Relaxed structures: KVS2O8

One point defect at a time was put into KVS2O8: V interstitial; H interstitial. The perfect cell has 36 atoms. Its lattice was held, and the atoms relaxed.

KVS2O8 (C2/m), spin-polarized, relaxed in r2SCAN+rVV10:
{"group": "C2/m", "cell": {"a": 8.1, "b": 5.158, "c": 7.715, "beta": 95.0}, "sites": [["K", "2a", 0, 0, 0], ["O", "4i", 0.1843, 0.5, 0.1261], ["O", "4i", 0.2457, 0, 0.5575], ["O", "8j", 0.0162, 0.267, 0.3156], ["S", "4i", 0.1245, 0.5, 0.2972], ["V", "2c", 0, 0, 0.5]]}

A neutral V interstitial in KVS2O8 (C2/m), 36-atom cell, spin-polarized, relaxed in r2SCAN:
37
Lattice="-0.5773 0 7.8174 8.2132 0 0.005 4.1066 7.7432 0.0025" pbc="T T T"
O 5.313 5.199 0.872
O 5.698 0.319 1.048
O 1.592 2.336 1.046
S 4.847 5.199 2.235
S 5.03 0.128 2.32
S 9.137 2.527 2.322
O 8.536 3.941 2.287
V 10.288 5.2 2.334
O 8.536 6.458 2.287
O 3.884 4.028 2.443
O 3.885 6.371 2.443
O 3.943 1.103 2.511
O 8.049 1.553 2.513
O 5.868 5.199 3.251
O 5.902 0.134 3.496
O 1.795 2.521 3.493
V 7.846 5.199 3.904
V 7.866 0.105 4.003
V 3.759 2.551 4
O 5.735 2.666 4.433
O 9.89 5.199 4.366
O 5.736 7.732 4.433
O 7.603 3.83 5.362
O 7.602 6.568 5.362
O 3.442 1.216 5.465
O 7.548 1.439 5.467
S 6.697 2.661 5.543
O 3.447 3.996 5.464
O 3.447 6.402 5.463
S 6.697 7.737 5.543
S 2.596 5.199 5.576
O 10.057 5.2 6.819
O 6.092 2.725 6.864
O 6.091 7.673 6.864
K 7.21 5.199 7.641
K 7.653 0.198 7.812
K 3.546 2.457 7.809

A neutral V interstitial in KVS2O8 (C2/m), 36-atom cell, spin-polarized, relaxed in PBEsol:
37
Lattice="-0.5705 0 7.8104 8.256 0 0.0154 4.128 7.7495 0.0077" pbc="T T T"
O 5.32 5.203 0.863
O 5.758 0.36 1.069
O 1.631 2.298 1.062
S 4.885 5.203 2.246
S 5.092 0.136 2.345
O 8.639 3.958 2.295
O 8.639 6.449 2.295
S 9.22 2.521 2.352
V 10.382 5.203 2.385
O 3.976 1.091 2.548
O 3.909 4.029 2.475
O 3.909 6.378 2.474
O 8.104 1.567 2.555
O 5.943 5.203 3.238
O 5.96 0.144 3.536
O 1.832 2.513 3.528
V 7.915 5.203 3.873
V 7.904 0.102 4.013
V 3.775 2.555 4.006
O 5.728 2.675 4.42
O 9.919 5.203 4.366
O 5.728 7.731 4.42
O 7.627 3.847 5.313
O 7.627 6.56 5.313
O 3.426 1.219 5.454
O 7.554 1.439 5.461
S 6.712 2.678 5.524
O 3.447 3.991 5.459
O 3.447 6.415 5.458
S 6.711 7.729 5.524
S 2.595 5.204 5.575
O 10.091 5.204 6.831
O 6.126 2.77 6.862
O 6.125 7.636 6.861
K 7.267 5.203 7.63
K 7.712 0.216 7.813
K 3.585 2.442 7.805

A neutral V interstitial in KVS2O8 (C2/m), 36-atom cell, spin-polarized, relaxed in r2SCAN+rVV10:
37
Lattice="-0.6236 0 7.6898 8.0995 0 -0.052 4.0498 7.7374 -0.026" pbc="T T T"
O 5.244 5.194 0.809
O 5.576 0.286 0.961
O 1.527 2.364 0.988
S 4.898 0.119 2.231
S 8.948 2.534 2.206
O 8.33 3.94 2.177
S 4.745 5.195 2.16
V 10.086 5.196 2.168
O 8.329 6.451 2.179
O 3.78 4.024 2.346
O 3.78 6.368 2.344
O 3.824 1.112 2.407
O 7.872 1.543 2.382
O 5.73 5.196 3.21
O 5.759 0.123 3.415
O 1.709 2.53 3.442
V 7.708 5.195 3.805
V 7.734 0.098 3.871
V 3.684 2.556 3.897
O 9.746 5.195 4.218
O 5.67 2.663 4.284
O 5.669 7.727 4.285
O 7.471 1.436 5.334
O 7.512 3.824 5.26
O 7.513 6.567 5.26
S 2.559 0.004 5.44
O 3.421 1.217 5.36
S 6.608 2.649 5.414
O 3.416 3.993 5.368
O 3.416 6.398 5.369
S 2.564 5.195 5.484
O 5.981 2.695 6.726
O 9.915 5.195 6.675
O 5.982 7.695 6.726
K 7.031 5.195 7.461
K 7.484 0.179 7.637
K 3.434 2.474 7.663

A neutral H interstitial in KVS2O8 (C2/m), 36-atom cell, spin-polarized, relaxed in r2SCAN:
37
Lattice="-0.5773 0 7.8174 8.2132 0 0.005 4.1066 7.7432 0.0025" pbc="T T T"
K 4.115 2.519 0.019
K 8.266 5.229 0.044
O 5.5 0.031 0.946
O 5.595 4.956 0.956
O 1.557 2.687 1.079
O 8.264 1.274 2.327
S 9.057 2.542 2.328
S 4.977 5.027 2.265
O 4.091 6.233 2.328
S 9.061 7.713 2.291
O 8.229 6.477 2.419
O 4.035 1.126 2.509
O 8.099 3.67 2.518
O 4.083 3.842 2.454
O 5.918 5.085 3.392
O 10.078 7.716 3.355
O 1.718 2.507 3.536
V 3.829 7.599 3.759
V 3.746 2.526 3.918
V 7.88 5.168 3.882
O 5.763 7.659 4.344
O 5.776 2.469 4.421
O 9.836 5.09 4.39
H 8.71 2.014 4.817
O 7.906 1.532 5.15
O 3.527 3.958 5.322
O 3.451 6.37 5.288
O 7.638 6.532 5.327
O 3.418 1.188 5.381
S 6.722 2.603 5.501
O 7.461 3.869 5.472
S 2.613 5.137 5.466
S 6.7 7.685 5.478
O 6.265 2.232 6.806
O 10.264 5.143 6.806
O 6.069 7.636 6.781
K 3.468 7.565 7.782

A neutral H interstitial in KVS2O8 (C2/m), 36-atom cell, spin-polarized, relaxed in PBEsol:
37
Lattice="-0.5705 0 7.8104 8.256 0 0.0154 4.128 7.7495 0.0077" pbc="T T T"
K 4.174 2.517 0.048
K 8.291 5.253 0.047
O 5.498 0.071 0.942
O 5.628 4.92 0.971
O 1.648 2.73 1.119
O 8.374 1.252 2.301
S 9.136 2.547 2.347
S 5.027 5.011 2.295
S 9.123 7.729 2.315
O 4.147 6.234 2.352
O 8.324 6.46 2.445
O 8.148 3.657 2.533
O 4.125 3.828 2.51
O 4.053 1.118 2.572
O 5.991 5.083 3.416
O 10.18 7.744 3.352
O 1.719 2.507 3.596
V 3.864 7.615 3.742
V 7.925 5.168 3.891
V 3.749 2.521 3.961
O 5.777 7.651 4.321
O 5.77 2.469 4.44
O 9.854 5.105 4.383
H 8.786 2.057 4.693
O 7.965 1.558 5.065
O 3.454 6.39 5.25
O 3.5 3.96 5.334
O 7.67 6.54 5.317
O 3.384 1.2 5.409
S 6.773 2.593 5.484
O 7.483 3.888 5.465
S 2.599 5.162 5.455
S 6.703 7.677 5.478
O 6.368 2.187 6.807
O 10.297 5.205 6.815
O 6.058 7.595 6.78
K 3.463 7.537 7.776

A neutral H interstitial in KVS2O8 (C2/m), 36-atom cell, spin-polarized, relaxed in r2SCAN+rVV10:
37
Lattice="-0.6236 0 7.6898 8.0995 0 -0.052 4.0498 7.7374 -0.026" pbc="T T T"
K 4.057 2.517 -0.019
K 8.153 5.211 -0.013
O 5.413 0.006 0.877
O 5.484 4.977 0.876
O 1.488 2.648 1.017
O 8.048 1.288 2.23
S 8.867 2.537 2.209
S 4.85 5.036 2.177
O 3.963 6.242 2.243
S 8.884 7.706 2.179
O 8.026 6.484 2.304
O 3.925 1.138 2.393
O 7.932 3.687 2.38
O 3.953 3.853 2.352
O 5.775 5.085 3.32
O 9.866 7.698 3.274
O 1.637 2.501 3.481
V 3.739 7.591 3.685
V 3.672 2.527 3.817
V 7.744 5.168 3.759
O 9.706 5.08 4.218
O 5.688 7.655 4.212
O 5.704 2.471 4.265
H 8.602 1.993 4.675
O 7.804 1.52 5.054
O 3.49 3.944 5.239
O 3.417 6.354 5.211
O 7.544 6.516 5.215
O 3.402 1.179 5.28
O 7.378 3.86 5.337
S 6.625 2.601 5.368
S 2.574 5.122 5.374
S 6.615 7.679 5.355
O 10.088 5.124 6.647
O 6.137 2.251 6.667
O 5.976 7.643 6.655
K 3.385 7.593 7.622
